Relaxed structures from a DFT study of a free-standing (-111) film of 6 cation layers cut from monoclinic (P21/c) ZrO2; bare, doped with 1 Ge for Zr per 44 Å² cell

They can include metastable forms, forms that only their symmetry keeps from distorting, and reference structures, such as a clean host or a free molecule. Many lattices were held, and may come from another functional. Learned potentials proposed many of the starting structures, and made any amorphous part.

A film (1 Ge, 48 O and 23 Zr atoms), relaxed in r2SCAN+rVV10:
72
Lattice="6.7597 0 0 3.2553 6.5656 0 0 0 32" pbc="T T F"
O 8.573 4.3 6.983
O 5.588 3.429 7.416
O 0.314 0.068 7.519
O 3.418 2.249 7.862
Zr 3.584 4.381 7.865
Zr 5.431 1.471 8.136
O 7.313 6.44 8.167
Zr 2.099 0.764 8.413
Zr 7.202 4.371 8.41
O 7.393 2.21 8.926
O 5.196 5.335 9.127
O 2.403 4.459 9.481
O 5.172 1.793 10.104
O 2.384 1.046 10.491
O 6.946 4.166 10.713
Zr 7.154 1.974 11.043
O 3.449 6.481 11.15
Zr 5.423 5.545 11.268
Zr 8.899 4.921 11.468
O 4.115 4.006 11.634
Zr 3.886 1.973 11.739
O 7.387 6.339 12.036
O 1.916 2.879 12.253
O 5.842 2.068 12.621
O 5.196 6.045 13.292
O 9.136 5.199 13.672
O 3.655 1.758 13.884
Zr 7.151 6.111 14.196
O 6.941 4.063 14.269
Zr 2.144 3.179 14.473
Zr 5.63 2.521 14.626
O 0.849 1.621 14.817
Zr 3.895 6.133 14.869
O 4.12 3.93 15.198
O 5.411 0.497 15.404
O 5.864 6.171 15.795
O 1.918 3.708 16.455
O 5.869 2.835 16.823
O 3.655 5.936 17.034
O 3.668 1.673 17.364
Zr 3.889 3.729 17.374
Zr 5.649 0.792 17.589
Zr 2.364 0.133 17.775
Zr 7.36 3.764 18.039
O 7.622 5.821 18.031
O 0.859 1.567 18.33
O 5.395 4.687 18.597
O 2.588 3.713 18.964
O 5.412 1.494 19.531
O 2.602 0.495 19.937
O 7.153 3.643 20.2
O 3.554 5.929 20.316
Zr 7.42 1.365 20.492
Zr 2.289 4.443 20.877
Zr 5.619 5.026 20.856
Zr 4.093 1.484 21.043
O 4.265 3.572 21.221
O 7.599 5.949 21.487
O 2.144 2.388 21.715
O 6.069 1.535 22.011
O 4.969 6.231 22.473
O 6.409 4.106 22.951
O 2.372 4.543 23.127
O 3.874 1.389 23.265
Ge 2.64 2.753 23.573
Zr 7.375 5.855 23.651
Zr 5.943 2.34 23.806
Zr 4.155 5.608 24.132
O 1.19 2.22 24.401
O 5.953 0.178 24.498
O 4.137 3.478 24.501
O 5.945 5.824 25.017

A film (1 Ge, 48 O and 23 Zr atoms), relaxed in r2SCAN+rVV10:
72
Lattice="6.7597 0 0 3.2553 6.5656 0 0 0 32.2" pbc="T T F"
O 8.539 4.467 6.995
O 5.55 3.606 7.435
O 0.275 0.26 7.537
O 3.38 2.452 7.94
Zr 3.545 4.571 7.882
O 4.003 0.062 8.127
Zr 5.391 1.655 8.161
Zr 2.06 0.947 8.436
Zr 7.164 4.562 8.42
O 7.358 2.397 8.959
O 5.158 5.52 9.141
O 2.346 4.71 9.485
O 5.144 1.916 10.136
O 2.35 1.208 10.52
O 6.912 4.345 10.732
Zr 7.115 2.147 11.073
O 0.167 0.098 11.246
Zr 5.389 5.714 11.29
Zr 8.868 5.081 11.488
O 4.061 4.165 11.569
Zr 3.851 2.148 11.768
O 7.364 6.504 12.081
O 1.878 3.048 12.281
O 5.795 2.327 12.642
O 5.182 6.069 13.327
O 9.113 5.307 13.711
O 3.624 1.91 13.901
Zr 7.128 6.247 14.213
Zr 2.123 3.307 14.533
O 6.939 4.222 14.475
O 7.557 1.74 14.728
Zr 5.606 2.651 14.673
Zr 3.863 6.265 14.898
O 4.105 4.045 15.291
O 5.377 0.635 15.416
O 5.811 6.487 15.777
O 1.963 3.584 16.57
O 5.846 2.877 16.904
O 3.625 6.005 17.027
Zr 3.856 3.808 17.475
Zr 5.653 0.846 17.639
O 3.704 1.789 17.702
Zr 2.383 0.196 17.77
O 7.569 5.844 17.802
Zr 7.362 3.828 18.114
O 0.9 1.567 18.374
O 5.374 4.811 18.564
O 2.498 4.061 19.17
O 5.505 1.03 19.654
O 2.667 0.412 20.064
O 6.868 3.361 20.052
Zr 0.701 1.373 20.502
Zr 5.754 4.926 20.75
O 3.764 5.885 20.801
O 4.288 3.435 20.985
Ge 2.643 4.458 21.032
Zr 4.188 1.396 21.122
O 7.806 5.424 21.404
O 2.157 2.453 21.643
O 6.127 1.658 22.096
O 5.587 5.218 22.751
O 2.752 4.538 23.009
O 3.929 1.004 23.168
Zr 2.526 2.523 23.717
Zr 7.478 5.419 23.765
O 1.209 0.972 24.1
Zr 5.951 1.806 24.054
O 7.414 3.384 24.203
Zr 4.34 5.467 24.308
O 4.318 3.163 24.634
O 9.054 6.433 24.761
O 6.085 5.581 25.205

A film (1 Ge, 48 O and 23 Zr atoms), relaxed in r2SCAN+rVV10:
72
Lattice="6.7597 0 0 3.2553 6.5656 0 0 0 32.1" pbc="T T F"
O 8.506 4.452 7.013
O 5.521 3.585 7.45
O 0.247 0.229 7.549
O 3.35 2.414 7.915
Zr 3.516 4.542 7.897
O 3.983 0.034 8.177
Zr 5.363 1.629 8.168
Zr 2.032 0.92 8.447
Zr 7.134 4.533 8.44
O 7.329 2.369 8.964
O 5.127 5.493 9.158
O 2.328 4.647 9.508
O 5.109 1.922 10.139
O 2.321 1.192 10.527
O 6.881 4.325 10.745
Zr 7.088 2.128 11.076
O 0.133 0.075 11.221
Zr 5.358 5.697 11.306
Zr 8.836 5.07 11.502
O 4.04 4.153 11.626
Zr 3.821 2.126 11.774
O 7.327 6.489 12.088
O 1.849 3.03 12.281
O 5.769 2.27 12.646
O 5.141 6.117 13.339
O 9.081 5.316 13.718
O 3.597 1.9 13.916
Zr 7.09 6.245 14.239
O 6.888 4.211 14.401
Zr 2.087 3.31 14.512
Zr 5.581 2.638 14.665
O 7.531 1.738 14.751
Zr 3.84 6.27 14.918
O 4.078 4.05 15.276
O 5.351 0.625 15.439
O 5.785 6.425 15.825
O 1.881 3.651 16.51
O 5.839 2.877 16.899
O 3.615 6.053 17.087
Zr 3.821 3.801 17.416
Zr 5.62 0.875 17.662
O 3.659 1.778 17.66
Zr 2.349 0.191 17.849
O 7.536 5.868 17.84
Zr 7.321 3.867 18.12
O 0.91 1.655 18.5
O 5.318 4.735 18.64
O 2.485 4.009 18.96
O 5.509 1.137 19.665
O 2.675 0.219 20.099
O 7.024 3.853 20.3
Zr 0.669 1.303 20.582
Ge 5.441 4.867 20.697
O 3.785 5.854 20.717
O 4.333 3.416 20.899
Zr 2.331 4.378 20.979
Zr 4.157 1.313 21.208
O 2.182 2.303 21.679
O 7.978 5.917 21.675
O 6.14 1.734 22.109
O 5.614 5.193 22.528
O 2.697 4.457 23.091
O 3.958 1.122 23.317
Zr 7.505 5.484 23.744
Zr 2.53 2.544 23.844
O 1.19 0.994 24.062
Zr 5.953 1.864 24.083
Zr 4.333 5.478 24.164
O 7.392 3.422 24.255
O 4.332 3.249 24.707
O 9.089 6.442 24.732
O 6.034 5.638 25.087

A film (1 Ge, 48 O and 23 Zr atoms), relaxed in r2SCAN+rVV10:
72
Lattice="6.7597 0 0 3.2553 6.5656 0 0 0 32.3" pbc="T T F"
O 8.567 4.444 7.019
O 5.577 3.584 7.457
O 0.303 0.235 7.561
Zr 3.573 4.548 7.907
O 3.408 2.429 7.965
O 4.031 0.038 8.144
Zr 5.419 1.632 8.18
Zr 7.191 4.539 8.444
Zr 2.089 0.921 8.458
O 7.386 2.374 8.977
O 5.188 5.497 9.168
O 2.374 4.682 9.511
O 5.17 1.899 10.154
O 2.378 1.186 10.54
O 6.937 4.323 10.756
Zr 7.145 2.126 11.088
O 0.194 0.075 11.256
Zr 5.415 5.694 11.323
Zr 8.893 5.067 11.511
O 4.091 4.147 11.613
Zr 3.88 2.123 11.785
O 7.387 6.484 12.104
O 1.907 3.029 12.292
O 5.824 2.287 12.658
O 5.206 6.085 13.358
O 9.135 5.306 13.731
O 3.654 1.887 13.923
Zr 7.149 6.233 14.249
O 6.953 4.203 14.45
Zr 2.15 3.295 14.521
O 7.586 1.724 14.748
Zr 5.638 2.624 14.684
Zr 3.884 6.258 14.933
O 4.143 4.04 15.279
O 5.403 0.616 15.461
O 5.838 6.438 15.839
O 1.964 3.608 16.524
O 5.895 2.869 16.923
O 3.656 6.017 17.071
Zr 3.906 3.812 17.435
O 3.723 1.772 17.637
Zr 5.659 0.85 17.71
Zr 2.409 0.207 17.83
O 7.594 5.85 17.884
Zr 7.4 3.827 18.099
O 0.889 1.557 18.477
O 5.418 4.797 18.634
O 2.579 4.01 18.975
O 5.455 1.092 19.744
O 7.129 3.538 20.176
O 2.769 0.563 20.266
Zr 0.703 1.336 20.607
O 3.8 5.835 20.745
Zr 5.694 4.939 20.857
Zr 2.389 4.29 21.01
O 4.265 3.165 21.075
Ge 4.336 1.267 21.21
O 7.647 5.679 21.554
O 1.862 2.458 21.874
O 6.042 1.486 22.119
O 5.425 5.189 22.839
O 3.82 1.105 23.06
O 2.613 4.565 23.215
Zr 2.419 2.531 23.821
Zr 7.353 5.475 23.849
Zr 5.815 1.867 24.096
O 1.082 0.999 24.245
O 7.25 3.424 24.236
Zr 4.199 5.517 24.41
O 4.224 3.135 24.746
O 8.869 6.535 24.847
O 5.964 5.641 25.281

A film (1 Ge, 48 O and 23 Zr atoms), relaxed in r2SCAN+rVV10:
72
Lattice="6.7597 0 0 3.2553 6.5656 0 0 0 32.2" pbc="T T F"
O 8.456 4.467 6.997
O 5.461 3.621 7.44
O 0.189 0.285 7.538
Zr 3.458 4.599 7.894
O 3.291 2.495 8.014
O 3.894 0.086 8.054
Zr 5.296 1.675 8.168
Zr 1.973 0.965 8.435
Zr 7.078 4.591 8.414
O 7.271 2.418 8.976
O 5.077 5.543 9.135
O 8.997 4.806 9.48
O 5.055 1.872 10.141
O 2.269 1.193 10.53
O 6.834 4.372 10.745
Zr 7.007 2.131 11.072
O 0.096 0.099 11.345
Zr 5.317 5.715 11.29
O 3.965 4.157 11.465
Zr 8.793 5.072 11.507
Zr 3.737 2.174 11.792
O 7.36 6.545 12.16
O 1.757 3.03 12.284
O 5.662 2.349 12.611
O 5.184 6.013 13.305
O 9.139 5.061 13.767
O 3.455 2.184 13.968
Zr 7.11 6.171 14.234
Ge 1.888 3.212 14.39
O 6.977 4.154 14.372
O 7.545 1.747 14.579
Zr 5.546 2.663 14.626
Zr 3.85 6.222 14.85
O 5.379 0.62 15.281
O 4.424 4.223 15.326
O 5.814 6.55 15.723
O 2.031 3.56 16.23
O 5.931 2.793 16.815
O 3.647 6.043 16.994
Zr 3.941 3.784 17.278
Zr 5.669 0.842 17.599
O 3.736 1.763 17.567
Zr 2.398 0.194 17.725
O 7.6 5.823 17.683
Zr 7.449 3.802 17.919
O 0.919 1.6 18.346
O 5.459 4.733 18.475
O 2.576 4.027 18.814
O 5.506 1.103 19.606
O 2.659 0.416 19.955
O 7.197 3.545 20.093
Zr 0.687 1.337 20.457
Zr 5.692 4.942 20.704
O 3.739 5.877 20.652
O 4.35 3.368 20.893
Zr 2.401 4.329 20.881
Zr 4.173 1.328 21.155
O 7.644 5.69 21.481
O 2.185 2.278 21.687
O 6.14 1.61 22.078
O 5.461 5.257 22.719
O 2.629 4.509 23.051
O 3.934 1.07 23.253
Zr 2.473 2.531 23.774
Zr 7.39 5.462 23.785
Zr 5.907 1.812 24.056
O 1.152 0.998 24.198
O 7.311 3.403 24.151
Zr 4.248 5.455 24.31
O 4.256 3.209 24.675
O 9.003 6.426 24.769
O 6.007 5.586 25.203

A film (1 Ge, 48 O and 23 Zr atoms), relaxed in r2SCAN+rVV10:
72
Lattice="6.7597 0 0 3.2553 6.5656 0 0 0 32.2" pbc="T T F"
O 8.491 4.456 6.985
O 5.503 3.596 7.422
O 0.227 0.252 7.525
O 3.333 2.447 7.941
Zr 3.497 4.563 7.872
O 3.952 0.054 8.101
Zr 5.344 1.646 8.146
Zr 2.013 0.935 8.425
Zr 7.114 4.556 8.409
O 7.311 2.389 8.948
O 5.112 5.511 9.13
O 9.054 4.711 9.473
O 5.097 1.901 10.123
O 2.306 1.195 10.509
O 6.863 4.339 10.723
Zr 7.071 2.139 11.057
O 0.119 0.091 11.231
Zr 5.339 5.708 11.292
Zr 8.82 5.08 11.474
O 4.013 4.156 11.554
Zr 3.811 2.136 11.752
O 7.313 6.494 12.085
O 1.836 3.043 12.252
O 5.748 2.319 12.626
O 5.122 6.068 13.323
O 9.072 5.296 13.705
O 3.593 1.914 13.9
Zr 7.055 6.22 14.218
Zr 2.091 3.302 14.478
O 6.891 4.201 14.483
O 7.513 1.724 14.637
Zr 5.581 2.61 14.666
Zr 3.796 6.29 14.924
O 4.147 4.079 15.317
O 5.299 0.593 15.434
O 5.725 6.438 15.777
O 1.968 3.585 16.467
O 5.932 2.621 16.931
O 3.502 6.306 17.119
Zr 3.899 3.735 17.407
Ge 5.444 0.771 17.537
O 3.769 1.714 17.529
O 7.594 5.875 17.746
Zr 2.339 0.22 17.775
Zr 7.4 3.787 18.023
O 5.427 4.746 18.447
O 1.214 1.783 18.473
O 2.6 4.104 18.89
O 5.586 1.112 19.392
O 2.707 0.363 19.971
O 7.192 3.585 20.155
Zr 0.732 1.343 20.412
O 3.773 5.899 20.719
O 4.381 3.367 20.848
Zr 5.71 4.956 20.759
Zr 2.424 4.354 20.917
Zr 4.236 1.332 21.07
O 7.688 5.714 21.508
O 2.238 2.284 21.652
O 6.149 1.63 22.002
O 5.506 5.2 22.754
O 2.67 4.504 23.078
O 3.975 1.071 23.2
Zr 2.519 2.51 23.742
Zr 7.43 5.462 23.794
Zr 5.935 1.814 24
O 1.18 0.978 24.119
O 7.348 3.394 24.135
Zr 4.281 5.452 24.33
O 4.301 3.185 24.662
O 9.034 6.445 24.764
O 6.041 5.606 25.215

A film (1 Ge, 48 O and 23 Zr atoms), relaxed in r2SCAN+rVV10:
72
Lattice="6.7597 0 0 3.2553 6.5656 0 0 0 32.3" pbc="T T F"
O 8.589 4.432 7.013
O 5.596 3.584 7.47
O 0.316 0.268 7.557
Zr 3.583 4.568 7.924
O 4.016 0.061 8.042
O 3.424 2.469 8.064
Zr 5.428 1.642 8.186
Zr 7.214 4.573 8.432
Zr 2.104 0.93 8.454
O 7.404 2.394 9.009
O 5.205 5.518 9.159
O 9.123 4.794 9.495
O 5.183 1.796 10.173
O 2.427 1.138 10.55
O 6.959 4.388 10.75
Zr 7.15 2.111 11.08
O 0.221 0.093 11.311
Zr 5.422 5.674 11.329
O 4.097 4.13 11.491
Zr 8.889 5.086 11.546
Zr 3.868 2.123 11.791
O 1.895 3.019 12.25
O 7.437 6.48 12.356
O 5.81 2.408 12.624
O 5.243 6.192 13.357
O 2.646 5.152 13.591
O 3.608 1.949 13.92
Ge 6.925 6.312 14.249
O 6.992 4.433 14.381
Zr 2.115 3.363 14.488
Zr 5.582 2.674 14.615
O 7.468 1.792 14.733
Zr 3.808 6.275 14.837
O 5.23 0.486 15.177
O 4.141 4.073 15.303
O 5.824 6.5 15.732
O 1.925 3.629 16.502
O 5.853 2.824 16.845
O 3.616 6.069 16.986
Zr 3.866 3.801 17.387
Zr 5.607 0.849 17.638
O 3.675 1.774 17.584
Zr 2.355 0.206 17.748
O 7.546 5.855 17.841
Zr 7.364 3.816 18.051
O 0.854 1.606 18.396
O 5.374 4.759 18.553
O 2.538 4.015 18.954
O 5.443 1.167 19.642
O 2.598 0.454 20.007
O 7.123 3.567 20.199
Zr 7.392 1.361 20.516
O 3.672 5.908 20.721
Zr 5.625 4.986 20.79
O 4.305 3.404 21.019
Zr 2.34 4.359 20.986
Zr 4.116 1.359 21.217
O 7.58 5.727 21.552
O 2.127 2.299 21.764
O 6.086 1.6 22.144
O 5.391 5.336 22.797
O 2.57 4.546 23.142
O 3.875 1.105 23.324
Zr 2.415 2.558 23.85
Zr 7.326 5.503 23.865
Zr 5.845 1.846 24.121
O 7.238 3.439 24.18
O 1.094 1.043 24.318
Zr 4.185 5.494 24.396
O 4.2 3.241 24.746
O 8.94 6.462 24.846
O 5.949 5.606 25.287
